Relaxed point defects in AuRa2ScO4 (P4/mmm)

Each is one defect in a periodic cell, named by the atoms that it adds and removes. Nearby atoms may have rearranged, and its site needn't be the most stable one. Unless it was free, the lattice is the bulk crystal's, which may come from another functional.

O in place of one Ra atom (Au8O33Ra15Sc8, charge -3, atomic moments summing to 0.8 μB), loosely relaxed in r2SCAN:
64
Lattice="0 8.3924 -8.3514 8.3924 0 -8.3514 -8.3924 0 -8.3514" pbc="T T T"
O -0.062 8.198 -23.017
O 0.03 6.294 -20.851
Sc 0.036 4.209 -20.828
O 2.136 8.288 -20.789
O -2.06 8.387 -20.831
Ra -2.056 6.306 -18.95
Ra 2.139 6.311 -18.92
O 0.071 4.331 -18.684
O -0.217 2.095 -16.786
Au -4.175 4.186 -16.667
Au 0.018 4.361 -16.667
Au -4.129 8.365 -16.657
O -4.171 4.195 -14.666
O 4.343 4.311 -14.672
O -0.064 4.391 -14.666
O -4.045 8.27 -14.673
Ra -1.895 2.093 -14.529
Ra 2.137 6.248 -14.429
Ra -6.259 6.335 -14.424
Ra -2.065 6.295 -14.411
Ra 6.327 6.29 -14.415
Sc 0.074 0.024 -12.588
Sc 0.075 4.169 -12.588
Sc 4.199 4.161 -12.57
Sc -4.16 0.016 -12.49
O -4.171 2.097 -12.488
O -0.039 2.098 -12.467
O 4.294 2.096 -12.472
O -6.261 4.201 -12.498
Sc -4.158 4.178 -12.491
O -2.06 4.2 -12.479
O 6.333 4.198 -12.485
O -4.153 6.286 -12.479
O 0.032 6.293 -12.498
O 4.239 6.3 -12.482
O -2.059 8.388 -12.484
Sc 0.036 8.378 -12.478
O 2.132 8.384 -12.501
O 2.135 4.296 -12.439
Ra 2.132 2.097 -10.731
Ra -2.05 2.097 -10.595
Ra -2.057 6.283 -10.597
Ra 2.139 6.275 -10.566
Ra 6.342 2.095 -10.516
Ra -6.366 2.1 -10.397
O -4.195 0.03 -10.305
O 0.037 0.008 -10.311
O 4.235 0.003 -10.31
O -4.19 4.162 -10.305
O 0.034 4.187 -10.311
O 4.238 4.193 -10.31
O 0.077 8.253 -10.333
Au 0.044 0.036 -8.314
Au 4.218 0.01 -8.316
Au -4.128 4.22 -8.306
Au 0.043 4.159 -8.315
Au 0.019 8.225 -8.317
O 0.037 0.037 -6.308
O 4.223 0.004 -6.315
O 0.042 4.153 -6.309
Ra -2.113 2.099 -6.066
Ra 2.14 2.096 -6.029
Sc -4.195 0.032 -4.221
O 0.041 2.097 -4.084

O in place of one Ra atom (Au8O33Ra15Sc8, charge +1, atomic moments summing to 0.9 μB), loosely relaxed in r2SCAN:
64
Lattice="0 8.3924 -8.3514 8.3924 0 -8.3514 -8.3924 0 -8.3514" pbc="T T T"
O -0.184 8.201 -23.101
O 0.095 6.298 -20.861
Sc -0.13 8.26 -20.877
Ra -2.155 6.236 -18.924
Ra 2.12 6.225 -18.905
O 0.038 4.18 -18.699
O 4.098 8.38 -18.746
Au -4.186 4.204 -16.701
Au -0.004 4.235 -16.693
Au 4.209 4.208 -16.697
Au -4.156 8.385 -16.694
O -0.007 8.38 -14.755
O -4.187 4.202 -14.703
O -0.087 4.334 -14.71
O 4.288 4.284 -14.732
O -4.059 8.297 -14.712
Ra -2.073 2.112 -14.542
Ra -6.28 6.315 -14.542
Ra -2.088 6.301 -14.525
Ra 2.12 6.258 -14.51
Ra 6.252 6.251 -14.516
O 1.655 1.65 -13.292
O 0.308 1.998 -12.752
O 2.001 0.304 -12.75
Sc -4.208 4.183 -12.581
Sc 4.172 4.17 -12.594
Sc 0.071 4.282 -12.613
O 2.093 8.376 -12.553
O -2.093 0.093 -12.511
O -4.204 2.106 -12.54
O 4.342 2.113 -12.453
O -2.053 4.09 -12.521
O -6.285 4.186 -12.54
O 6.321 4.247 -12.535
O 2.116 4.343 -12.455
O -4.298 6.337 -12.52
O -0.027 6.303 -12.514
O 4.246 6.319 -12.536
O -2.087 8.361 -12.514
Ra -6.303 2.087 -10.557
Ra -2.163 2.117 -10.557
Ra 6.321 2.127 -10.6
Ra 2.186 2.185 -10.6
Ra -2.104 6.286 -10.62
Ra 2.13 6.319 -10.592
O 0.057 0.053 -10.426
O -0.009 4.102 -10.392
O -4.215 0.036 -10.347
O -4.216 4.178 -10.331
O 4.223 4.225 -10.342
Au 0.023 0.018 -8.412
Au 4.167 0.009 -8.393
Au 0.01 4.165 -8.392
Au -0.057 8.331 -8.353
O 4.223 0.024 -6.391
O 0.026 4.219 -6.39
Ra -2.132 2.118 -6.149
Ra 2.098 2.097 -6.116
Sc -4.108 0.067 -4.257
Sc 0.012 0.01 -4.236
Sc 4.177 0.012 -4.201
O -0.013 2.091 -4.201
Sc 0.014 4.175 -4.194
O 0.019 0.017 -1.979

O in place of one Sc atom (Au8O33Ra16Sc7, charge +1), loosely relaxed in r2SCAN:
64
Lattice="0 8.3924 -8.3514 8.3924 0 -8.3514 -8.3924 0 -8.3514" pbc="T T T"
O -0.551 7.852 -21.093
O 2.238 8.333 -20.884
O -0.253 6.496 -20.784
O -1.907 8.148 -20.784
Ra 2.066 6.427 -18.976
Ra -2.195 6.211 -18.779
O -0.006 4.271 -18.749
O -0.122 8.282 -18.476
Au 0.003 4.244 -16.741
Au -0.013 8.385 -16.562
O 0.088 0.081 -14.974
O -4.204 4.185 -14.713
O -0.002 4.242 -14.749
O 4.186 4.195 -14.728
O 4.285 8.382 -14.668
Ra 6.193 6.202 -14.527
Ra -2.114 6.287 -14.463
Ra 2.081 6.251 -14.476
Ra 1.982 1.993 -14.384
Ra -1.962 2.095 -14.43
Ra -6.299 6.435 -14.421
O -4.111 2.071 -12.531
O 4.213 2.106 -12.541
O -0.068 2.243 -12.533
Sc -4.185 4.216 -12.541
Sc -0.009 4.237 -12.54
O 2.097 4.222 -12.542
Sc 4.164 4.175 -12.504
O 6.29 4.217 -12.523
O -6.33 4.285 -12.533
O -2.11 4.263 -12.54
O -4.136 6.289 -12.54
O 0.023 6.332 -12.541
O 4.211 6.299 -12.526
Sc -4.162 8.389 -12.539
Sc 4.097 8.377 -12.527
Ra 1.914 1.92 -10.719
Ra -1.974 2.07 -10.621
Ra 6.232 2.085 -10.585
Ra -6.249 2.151 -10.586
Ra 2.082 6.239 -10.594
Ra -2.113 6.289 -10.624
O -4.132 0.001 -10.398
O -4.208 4.188 -10.36
O 4.222 0.004 -10.316
O -0.008 4.238 -10.317
O 4.147 4.159 -10.342
Au -4.152 0.002 -8.39
Au -4.214 4.186 -8.371
Au 4.253 0.001 -8.323
Au 4.174 4.176 -8.348
Au -0.005 4.258 -8.323
O -4.158 0 -6.397
O 0.041 0.054 -6.26
O -0.017 4.286 -6.315
Ra -2.15 2.091 -6.126
Ra 2.141 2.149 -6.135
O -2.068 0.033 -4.188
Sc -0.001 0.007 -4.193
O 2.127 0.04 -4.182
O 0.03 2.134 -4.179
Sc -0.023 4.103 -4.173
O 0.003 0.005 -2.115
Au 0.002 0.009 -0.176

O in place of one Sc atom (Au8O33Ra16Sc7, charge -1), loosely relaxed in r2SCAN:
64
Lattice="0 8.3924 -8.3514 8.3924 0 -8.3514 -8.3924 0 -8.3514" pbc="T T T"
O -0.049 6.15 -20.881
Ra 1.935 6.455 -19.052
Ra -1.95 6.362 -19.009
O 0.003 4.151 -18.674
O 4.236 8.39 -18.673
Au 0.007 4.158 -16.68
Au 4.182 4.207 -16.698
Au -4.163 8.384 -16.731
Au 4.229 8.388 -16.679
Au 0.026 8.365 -16.527
O -0.03 0.025 -14.965
O -0.004 4.13 -14.677
O -4.184 4.178 -14.716
O 4.194 4.194 -14.702
O -4.156 8.388 -14.738
O 0.068 8.321 -14.553
Ra -2.122 2.121 -14.546
Ra -2.131 6.294 -14.459
Ra 2.14 6.251 -14.471
Ra 2.021 1.949 -14.405
Ra 6.443 6.362 -14.403
Ra -6.458 6.454 -14.36
O 2.238 0.047 -12.53
O -1.98 0.239 -12.525
O -0.515 0.508 -12.537
O -0.245 1.974 -12.525
O -4.199 2.091 -12.529
O 4.269 2.092 -12.53
O 2.075 4.1 -12.529
O 6.296 4.119 -12.531
O -6.29 4.159 -12.531
Sc -4.216 4.213 -12.532
O -2.095 4.193 -12.53
Sc 4.22 4.169 -12.531
Sc -0.021 4.257 -12.529
O 0.045 6.223 -12.531
O -4.169 6.285 -12.531
O 4.287 6.314 -12.531
O 2.164 8.349 -12.531
Sc -4.159 8.389 -12.53
O -2.066 8.353 -12.532
Sc 0.016 8.371 -12.532
Ra 2.021 1.947 -10.654
Ra -6.294 2.125 -10.585
Ra 6.298 2.095 -10.608
Ra -2.129 6.294 -10.602
Ra 2.141 6.251 -10.59
Ra -2.125 2.124 -10.51
O 0.068 8.323 -10.512
O -4.135 0.001 -10.382
O -0.004 4.133 -10.381
O 4.194 4.196 -10.361
O -4.189 4.184 -10.348
O -0.036 0.03 -10.1
Au 0.028 8.363 -8.538
Au 0.007 4.16 -8.378
Au 4.184 4.206 -8.366
O 0.004 4.153 -6.385
O 4.263 0.002 -6.325
Ra -2.096 2.096 -6.101
Ra 2.098 2.125 -6.124
Sc 4.132 0.017 -4.179
O 0.041 2.061 -4.18
Sc -0.002 4.155 -4.179

O in place of one Sc atom (Au8O33Ra16Sc7, charge -3), loosely relaxed in r2SCAN:
64
Lattice="0 8.3924 -8.3514 8.3924 0 -8.3514 -8.3924 0 -8.3514" pbc="T T T"
O -2.093 8.341 -21.243
O 0.009 6.107 -20.894
Sc -4.194 8.39 -20.805
Ra 2.023 6.399 -19.073
Ra -1.88 6.152 -18.945
O 0.061 4.098 -18.707
O 4.264 8.386 -18.737
O 0.217 8.308 -18.513
Au 0.065 4.176 -16.716
Au 4.203 4.226 -16.722
Au -4.271 8.391 -16.7
Au 4.225 8.384 -16.738
Au 0.075 8.368 -16.589
O -0.008 0.01 -14.911
O 4.168 8.382 -14.753
O -4.141 4.168 -14.73
O 0.038 4.247 -14.732
O 4.23 4.226 -14.727
Ra -2.085 6.312 -14.477
Ra 2.175 6.308 -14.473
Ra 1.97 1.96 -14.369
Ra -1.946 2.063 -14.422
Ra 6.422 6.288 -14.438
Ra -6.443 6.46 -14.374
O 2.26 0.001 -12.588
O 4.241 2.103 -12.56
O -6.243 4.143 -12.587
Sc -4.172 4.205 -12.583
O 2.143 4.223 -12.574
Sc 0.046 4.256 -12.573
O -4.157 6.286 -12.574
O 0.048 6.319 -12.578
O -4.116 2.101 -12.53
O -0.029 2.273 -12.509
O 6.322 4.122 -12.548
Sc 4.222 4.182 -12.539
O -2.074 4.28 -12.53
O 4.257 6.288 -12.517
O -2.056 8.387 -12.517
O -2.396 0.051 -11.47
Ra 1.964 1.923 -10.727
Ra -6.279 2.135 -10.607
Ra 6.305 2.073 -10.637
Ra -2.088 6.33 -10.642
Ra 2.121 6.25 -10.599
Ra -1.95 2.318 -10.541
O 0.031 8.37 -10.484
O -4.173 4.225 -10.37
O 4.23 4.163 -10.37
O 0.045 4.318 -10.355
O -4.693 0.007 -10.273
Au 0.023 8.388 -8.501
Au 0.064 4.223 -8.365
Au 4.223 4.175 -8.373
O -4.025 -0.001 -6.365
O 0.044 4.109 -6.385
O -0.066 0.043 -6.259
Ra -2.089 2.078 -6.126
Ra 2.175 2.07 -6.13
O 2.14 0.004 -4.268
Sc -4.141 0 -4.213
Sc 0.047 0 -4.2
O 0.036 2.07 -4.186
Sc 0.051 4.128 -4.233

O in place of one Sc atom (Au8O33Ra16Sc7, charge -2, atomic moments summing to 0.9 μB), loosely relaxed in r2SCAN:
64
Lattice="0 8.3924 -8.3514 8.3924 0 -8.3514 -8.3924 0 -8.3514" pbc="T T T"
O -1.981 8.375 -21.306
O -0.031 6.096 -20.877
O 2.243 8.391 -20.903
Sc -4.218 8.391 -20.846
Ra 1.967 6.42 -19.087
Ra -1.968 6.069 -18.906
O 0.044 4.069 -18.706
O 4.245 8.39 -18.695
O 0.032 8.382 -18.531
Au 0.065 4.171 -16.715
Au 4.197 4.22 -16.715
Au -4.214 8.39 -16.711
Au 4.237 8.388 -16.697
O -0.03 0.001 -14.93
O -4.155 4.187 -14.716
O 4.229 4.197 -14.717
O 0.034 4.278 -14.731
O -4.09 8.387 -14.724
O 4.234 8.39 -14.702
Ra -1.956 2.144 -14.462
Ra 6.433 6.232 -14.466
Ra -2.102 6.308 -14.476
Ra 2.164 6.287 -14.476
Ra 1.945 1.949 -14.362
Ra -6.449 6.445 -14.36
O 4.225 2.091 -12.55
O -6.253 4.132 -12.562
Sc -4.183 4.222 -12.555
O 2.137 4.246 -12.562
Sc 4.209 4.167 -12.552
Sc 0.039 4.27 -12.561
O -4.167 6.296 -12.552
O 0.051 6.331 -12.576
O 2.168 8.391 -12.6
O -4.075 2.089 -12.515
O -0.044 2.291 -12.519
O 6.312 4.085 -12.531
O -2.083 4.309 -12.525
O 4.309 6.297 -12.517
Sc -4.164 8.39 -12.549
O -2.059 8.387 -12.537
Sc 0.046 8.39 -12.55
O -2.185 0.006 -11.595
Ra 1.963 1.963 -10.731
Ra -6.27 2.121 -10.606
Ra 6.301 2.056 -10.624
Ra -2.093 6.335 -10.622
Ra 2.122 6.264 -10.604
Ra -1.973 2.329 -10.549
O 0.068 8.383 -10.502
O -4.188 4.232 -10.362
O 4.205 4.157 -10.361
O 0.035 4.326 -10.355
O -4.465 0.001 -10.321
Au 0.019 8.39 -8.521
Au 0.068 4.211 -8.365
Au 4.206 4.169 -8.36
Au -0.009 -0.001 -8.247
O 0.042 4.094 -6.381
O 0.031 0.007 -6.277
Ra -2.101 2.076 -6.121
Ra 2.166 2.103 -6.123
O 0.05 2.057 -4.211
Sc 0.043 4.118 -4.21

O in place of one Au atom (Au7O33Ra16Sc8, charge -1), loosely relaxed in r2SCAN:
64
Lattice="0 8.3924 -8.3514 8.3924 0 -8.3514 -8.3924 0 -8.3514" pbc="T T T"
O 0.038 8.389 -22.87
Sc -4.206 8.387 -20.861
Sc 0.007 8.386 -20.882
O 0.001 6.271 -20.821
O -2.125 8.391 -20.833
O 2.122 8.39 -20.817
Sc 4.195 8.387 -20.842
Ra -2.104 6.284 -18.962
Ra 2.098 6.288 -18.955
O -0.004 4.168 -18.692
O -4.223 8.389 -18.676
O -0.012 8.384 -18.653
O 4.153 8.39 -18.68
Au 0.004 4.168 -16.696
Au -4.211 8.387 -16.682
Au -0.02 8.384 -16.671
Au 4.156 8.389 -16.684
O -4.205 4.182 -14.708
O 0.004 4.16 -14.701
O 4.189 4.197 -14.71
O -4.197 8.383 -14.683
O -0.016 8.386 -14.673
O 4.189 8.39 -14.683
Ra -2.012 1.995 -14.508
Ra 2.031 2.022 -14.461
Ra 6.385 6.391 -14.503
Ra -2.125 6.261 -14.438
Ra 2.11 6.266 -14.436
Ra -6.356 6.355 -14.446
O -2.101 4.153 -12.558
O 6.291 4.225 -12.559
Sc -0.013 8.388 -12.577
O -4.218 2.088 -12.517
O 0.002 2.111 -12.468
O 4.192 2.095 -12.533
O -6.298 4.183 -12.523
Sc -4.193 4.188 -12.534
Sc -0.009 4.19 -12.516
O 2.095 4.192 -12.527
Sc 4.2 4.194 -12.542
Sc 8.385 4.193 -12.518
O -4.197 6.287 -12.528
O -0.01 6.28 -12.549
O 4.175 6.295 -12.52
O -2.098 8.385 -12.485
O 2.079 8.389 -12.482
Ra -6.309 2.089 -10.57
Ra -2.101 2.095 -10.597
Ra 2.099 2.094 -10.593
Ra 6.331 2.058 -10.556
Ra 2.076 6.292 -10.581
Ra -2.074 6.312 -10.543
O -4.199 4.179 -10.352
O 4.189 4.201 -10.352
O -0.003 4.213 -10.341
O -0.873 8.377 -9.268
Au -4.199 4.189 -8.353
Au 4.197 4.195 -8.352
Au -0.002 4.199 -8.346
O 0.007 4.22 -6.351
Ra -2.122 2.117 -6.082
Ra 2.109 2.116 -6.094
O -0.005 2.103 -4.202
O 0.134 0.009 -2.037

O in place of one Au atom (Au7O33Ra16Sc8, charge -3), loosely relaxed in r2SCAN:
64
Lattice="0 8.3924 -8.3514 8.3924 0 -8.3514 -8.3924 0 -8.3514" pbc="T T T"
O 0.17 8.38 -22.889
O -2.095 8.386 -20.927
Sc 0.041 8.387 -20.899
O 0.037 6.272 -20.827
O 2.136 8.385 -20.827
Sc 4.202 8.389 -20.824
Ra -2.087 6.273 -19.022
Ra 2.125 6.29 -18.936
O 0.016 4.153 -18.698
O -4.185 8.385 -18.704
O -0.037 8.384 -18.698
Au -4.175 4.214 -16.706
Au 0.026 4.172 -16.706
Au -4.178 8.38 -16.705
Au -0.063 8.379 -16.706
Au 3.977 8.387 -16.704
O 0.019 4.149 -14.716
O -4.189 4.206 -14.711
O 4.212 4.174 -14.713
O -4.18 8.384 -14.706
O -0.038 8.388 -14.713
O 4.081 8.391 -14.678
Ra -1.977 1.889 -14.646
Ra 6.411 6.499 -14.647
Ra 2.126 6.289 -14.476
Ra 2.076 2.042 -14.443
Ra -6.31 6.336 -14.444
Ra -2.088 6.273 -14.389
O 0.037 6.272 -12.59
O 2.135 8.385 -12.588
Sc 4.203 8.39 -12.582
O -4.199 2.091 -12.517
O 0.037 2.109 -12.475
O 4.198 2.091 -12.54
O -6.275 4.193 -12.524
Sc -4.15 4.191 -12.526
O -2.078 4.188 -12.529
Sc -0.004 4.192 -12.53
O 2.117 4.191 -12.536
Sc 4.241 4.192 -12.538
O 6.315 4.191 -12.536
O -4.196 6.294 -12.529
O 4.196 6.294 -12.532
O -2.095 8.388 -12.483
Sc 0.041 8.386 -12.511
Ra -2.087 2.102 -10.672
Ra -6.315 2.043 -10.616
Ra 2.129 2.091 -10.597
Ra 2.082 6.334 -10.617
O 0.177 8.377 -10.521
O 4.074 0 -10.379
Ra 6.415 1.889 -10.406
O 4.207 4.205 -10.351
Ra -1.977 6.503 -10.409
O -4.179 4.177 -10.349
O 0.024 4.232 -10.346
O 6.318 0.005 -8.355
Au -4.165 4.161 -8.355
Au 0.026 4.209 -8.355
O 0.028 4.228 -6.364
Ra 2.131 2.093 -6.112
Ra -2.088 2.101 -6.043
O 0.034 2.108 -4.229
Sc -0.003 4.193 -4.181

O in place of one Au atom (Au7O33Ra16Sc8, charge -2, atomic moments summing to 0.8 μB), loosely relaxed in r2SCAN:
64
Lattice="0 8.3924 -8.3514 8.3924 0 -8.3514 -8.3924 0 -8.3514" pbc="T T T"
O 0.136 8.386 -22.922
O -2.096 8.387 -20.903
Sc 0.038 8.387 -20.916
Sc 4.205 8.387 -20.854
O 0.025 6.272 -20.838
O 2.137 8.388 -20.837
Ra -2.082 6.283 -18.99
Ra 2.118 6.277 -18.964
O 0.013 4.155 -18.698
O -4.186 8.385 -18.704
O -0.009 8.386 -18.696
Au -4.173 4.202 -16.706
Au 0.021 4.175 -16.706
Au -4.173 8.386 -16.706
Au -0.013 8.387 -16.705
Au 4.071 8.39 -16.705
O 6.238 8.386 -16.707
O -4.176 4.196 -14.71
O 0.014 4.154 -14.714
O 4.221 4.183 -14.711
O -4.185 8.384 -14.708
O -0.008 8.386 -14.714
Ra -2.002 1.944 -14.573
Ra 6.386 6.436 -14.572
Ra 2.076 2.041 -14.457
Ra -6.317 6.34 -14.452
Ra -2.083 6.284 -14.422
Ra 2.118 6.278 -14.447
O 0.025 6.272 -12.575
O 2.137 8.387 -12.574
Sc 4.205 8.387 -12.557
O -4.182 2.09 -12.524
O 0.025 2.109 -12.487
O 4.211 2.09 -12.534
O -6.275 4.19 -12.527
Sc -4.157 4.19 -12.529
O -2.076 4.19 -12.528
Sc 0.005 4.191 -12.53
O 2.118 4.189 -12.533
Sc 4.235 4.191 -12.533
O 6.317 4.191 -12.533
O -4.181 6.292 -12.529
O 4.212 6.292 -12.532
O -2.096 8.387 -12.508
Sc 0.038 8.387 -12.494
Ra -6.316 2.041 -10.603
Ra -2.082 2.095 -10.636
Ra 2.119 2.104 -10.611
Ra 2.077 6.338 -10.608
Ra 6.391 1.945 -10.488
Ra -2.006 6.434 -10.488
O 0.138 8.384 -10.489
O 4.1 -0.001 -10.358
O 4.217 4.197 -10.35
O -4.172 4.185 -10.35
O 0.018 4.226 -10.347
Au -4.167 4.175 -8.355
Au 0.021 4.203 -8.355
O 0.02 4.226 -6.363
O 4.102 -0.001 -6.35
Ra -2.083 2.094 -6.071
Ra 2.119 2.104 -6.097
O 0.025 2.109 -4.221
Sc 0.005 4.191 -4.181

Ra in place of one O atom (Au8O31Ra17Sc8, charge +2), loosely relaxed in r2SCAN:
64
Lattice="0 8.3924 -8.3514 8.3924 0 -8.3514 -8.3924 0 -8.3514" pbc="T T T"
O -0.076 6.39 -21.11
Sc -0.02 4.225 -20.865
Sc -4.114 8.388 -20.926
O -2.027 8.357 -20.911
Sc 4.187 8.39 -20.844
Sc 0.026 8.382 -20.521
Ra -2.178 6.283 -18.923
Ra 2.129 6.286 -18.833
O -0.036 4.296 -18.732
Au -6.919 8.357 -16.766
Au 4.093 4.103 -16.678
Au -0.033 4.231 -16.729
Ra -0.93 0.092 -15.087
O 4.077 4.042 -14.67
O -0.041 4.232 -14.731
O -4.364 4.412 -14.685
O -0.005 8.385 -14.647
Ra -2.491 2.751 -14.51
Ra 5.997 5.709 -14.462
Ra 2.21 2.13 -14.417
Ra -6.229 6.253 -14.398
Ra 2.021 6.278 -14.444
Ra -2.101 6.43 -14.444
O -0.112 1.958 -12.874
O -4.206 2.149 -12.589
Sc -0.028 4.142 -12.557
O 4.181 6.247 -12.582
O 2.161 8.389 -12.622
O 2.04 0.005 -12.547
O 2.048 4.124 -12.487
O 6.245 4.14 -12.488
O -6.339 4.24 -12.465
O -2.157 4.252 -12.503
O 0.01 6.237 -12.549
O -2.118 8.385 -12.516
Sc 0.012 8.386 -12.459
O 4.174 2.076 -12.428
Sc 4.12 4.12 -12.399
Sc -4.283 4.28 -12.366
O -4.232 6.316 -12.414
Ra -6.312 2.083 -10.651
Ra 2.069 6.28 -10.673
Ra -2.178 2.104 -10.589
Ra 6.367 2.053 -10.592
Ra -2.013 6.324 -10.586
Ra 2.138 2.106 -10.495
O -4.1 0.002 -10.397
O -0.037 4.056 -10.396
O 4.082 0.003 -10.323
O -4.253 4.178 -10.304
O 4.132 4.218 -10.32
O 0.028 0.026 -10.233
Au -4.078 0.002 -8.356
Au 4.346 0.004 -8.358
Au -0.032 4.136 -8.385
Au 0.021 0.005 -8.259
Au 4.053 4.327 -8.348
O 4.701 0.009 -6.398
O -0.032 4.157 -6.38
O -4.093 0.002 -6.317
Ra -2.093 1.978 -6.086
Ra 2.012 2.115 -6.087
O 0.012 2.134 -4.193
O -0.124 0.001 -2.103

Ra in place of one O atom (Au8O31Ra17Sc8, charge +4), loosely relaxed in r2SCAN:
64
Lattice="0 8.3924 -8.3514 8.3924 0 -8.3514 -8.3924 0 -8.3514" pbc="T T T"
O -0.006 8.187 -23.079
Sc -0.002 4.148 -20.817
O 0 6.189 -20.708
Sc -0.001 8.06 -20.617
Ra -2.155 6.152 -18.844
Ra 2.16 6.156 -18.845
O -0.001 4.08 -18.689
O -4.112 8.367 -18.724
O 4.115 8.373 -18.724
Au -0.001 0.008 -16.703
Au 0.002 4.185 -16.702
Au -4.056 8.263 -16.737
Au 4.067 8.266 -16.735
Ra -2.946 2.102 -14.863
Ra 2.968 2.095 -14.873
O -4.322 4.313 -14.723
O 4.31 4.316 -14.723
O 0.005 4.397 -14.727
O -4.069 8.274 -14.725
O 4.086 8.274 -14.723
O 0.001 8.359 -14.666
Ra -6.312 6.283 -14.454
Ra -2.081 6.306 -14.455
Ra 2.087 6.311 -14.458
Ra 6.306 6.277 -14.459
Ra -0.018 2.096 -13.732
O -1.963 0.252 -12.603
O 1.958 0.263 -12.612
O -4.268 2.099 -12.624
O 4.267 2.097 -12.623
O -1.96 3.939 -12.608
O 1.961 3.937 -12.606
O -6.279 4.195 -12.463
Sc -4.211 4.209 -12.513
Sc 4.201 4.208 -12.511
O 6.277 4.194 -12.463
O -4.196 6.295 -12.472
O 4.196 6.294 -12.471
Sc -4.183 8.381 -12.514
Sc 4.189 8.379 -12.512
O 0 6.399 -12.359
Sc 0.001 4.528 -12.268
Ra -6.309 2.098 -10.581
Ra 6.308 2.098 -10.581
Ra -2.223 2.102 -10.512
Ra 2.224 2.095 -10.506
Ra -2.159 6.434 -10.493
Ra 2.155 6.433 -10.495
O -4.118 4.218 -10.371
O 4.109 4.223 -10.37
O -0.003 0.109 -10.311
O 0.002 4.094 -10.311
Au -4.065 4.325 -8.383
Au 4.058 4.325 -8.383
Au 0 0.021 -8.313
Au 0.002 4.176 -8.313
O 0.001 4.228 -6.314
Ra -1.934 2.098 -6.088
Ra 1.934 2.099 -6.089
O 0 2.098 -4.197
O -2.115 0.002 -4.112
Sc 0.001 0.048 -4.115
O 2.114 0.002 -4.113
O -0.001 0.116 -1.987

Ra in place of one O atom (Au8O31Ra17Sc8, charge +3, atomic moments summing to 0.7 μB), loosely relaxed in r2SCAN:
64
Lattice="0 8.3924 -8.3514 8.3924 0 -8.3514 -8.3924 0 -8.3514" pbc="T T T"
O -0.087 6.414 -21.122
Sc -0.021 4.243 -20.879
Sc -4.113 8.389 -20.931
O -2.031 8.368 -20.796
Sc 4.185 8.39 -20.806
Sc 0.047 8.375 -20.438
Ra -2.189 6.271 -18.934
Ra 2.151 6.274 -18.825
O -0.03 4.319 -18.744
Au -7.119 8.372 -17.006
Au -0.032 4.244 -16.74
Au -4.254 8.388 -16.706
Ra -0.89 0.067 -14.887
O 4.067 4.012 -14.695
O -0.046 4.23 -14.738
O -4.373 4.445 -14.712
O -4.17 8.39 -14.675
Ra -2.504 2.774 -14.574
O -0.026 8.387 -14.587
Ra 5.991 5.687 -14.534
Ra 2.015 6.253 -14.45
Ra 2.207 2.114 -14.424
Ra -6.233 6.274 -14.415
Ra -2.106 6.435 -14.426
O -0.11 1.938 -12.852
O -4.209 2.155 -12.62
Sc -0.032 4.128 -12.564
O 4.183 6.245 -12.615
O 2.158 8.388 -12.626
O 2.042 0.002 -12.519
O 2.052 4.106 -12.518
O 6.25 4.138 -12.517
O -6.335 4.269 -12.5
O -2.153 4.254 -12.529
O 0.021 6.248 -12.516
O -2.09 8.387 -12.45
Sc 0.047 8.387 -12.478
O 4.183 2.069 -12.446
Sc 4.131 4.109 -12.435
Sc -4.271 4.294 -12.4
O -4.22 6.324 -12.429
Ra -6.261 2.165 -10.694
Ra 2.12 6.205 -10.71
Ra -2.184 2.112 -10.598
Ra 6.36 2.089 -10.581
Ra -2.019 6.292 -10.577
Ra 2.152 2.117 -10.49
O -4.176 0.002 -10.382
O -0.035 4.047 -10.404
O 4.081 0.006 -10.303
O -4.235 4.191 -10.329
O 4.15 4.201 -10.347
O 0.058 0.01 -10.161
Au -4.3 4.085 -8.35
Au -0.028 4.122 -8.394
Au 4.054 4.342 -8.372
Au 4.41 0.007 -8.345
Au 0.021 0.001 -8.2
O 4.824 0.012 -6.391
O -0.034 4.144 -6.386
Ra -2.097 1.967 -6.074
Ra 2.007 2.138 -6.092
O 0.024 2.127 -4.158
O -0.065 0 -1.963

Ra in place of one Sc atom (Au8O32Ra17Sc7, charge -1), relaxed in r2SCAN:
64
Lattice="0 8.3924 -8.3514 8.3924 0 -8.3514 -8.3924 0 -8.3514" pbc="T T T"
O -0.011 8.353 -23.187
O 0.001 6.072 -20.963
O -2.263 8.353 -20.99
O 2.262 8.354 -21.049
Ra 0.014 8.392 -20.097
Ra -2.274 6.089 -18.978
Ra 2.273 6.076 -18.98
O -0.01 4.095 -18.734
O -4.219 8.365 -18.735
O 4.167 8.368 -18.735
Au -0.005 4.181 -16.737
Au -4.158 8.36 -16.738
Au 4.164 8.358 -16.739
O -4.082 8.359 -14.753
O 4.129 8.36 -14.751
O -4.23 4.138 -14.734
O 4.237 4.146 -14.737
O -0.001 4.269 -14.75
O -0.004 7.936 -14.596
Ra -6.388 6.338 -14.467
Ra -2.1 6.251 -14.49
Ra 2.093 6.252 -14.486
Ra 6.382 6.337 -14.459
Ra -2.017 1.993 -14.447
Ra 2.023 2.004 -14.449
O 0 2.249 -12.681
O -4.244 2.085 -12.564
O 4.236 2.085 -12.56
Sc -4.196 4.164 -12.646
Sc 4.197 4.167 -12.647
Sc -0.001 8.323 -12.553
Sc -4.16 8.366 -12.558
O 2.081 8.357 -12.551
Sc 4.155 8.362 -12.566
O -6.282 4.131 -12.529
O 6.28 4.135 -12.531
O -2.125 4.2 -12.536
Sc 0 4.223 -12.529
O 2.124 4.201 -12.543
O -4.195 6.244 -12.53
O 4.196 6.243 -12.537
O -0.002 6.27 -12.47
O -2.086 8.362 -12.525
Ra -6.323 2.026 -10.641
Ra 6.322 2.027 -10.64
Ra -2.281 2.281 -10.568
Ra 2.282 2.304 -10.556
Ra -2.066 6.299 -10.616
Ra 2.062 6.306 -10.612
O -4.25 4.208 -10.361
O 4.243 4.224 -10.358
O 0.001 4.359 -10.382
O 0.007 1.49 -9.569
Au -4.208 4.182 -8.359
Au 0.001 4.246 -8.384
Au 4.213 4.181 -8.356
Au -0.004 8.383 -8.446
Au 0.003 0.278 -8.07
O 0.003 4.076 -6.39
Ra -2.114 2.079 -6.133
Ra 2.115 2.083 -6.133
O -0.004 2.016 -4.277
Sc -0.002 4.103 -4.224
O 0.006 0.015 -2.089
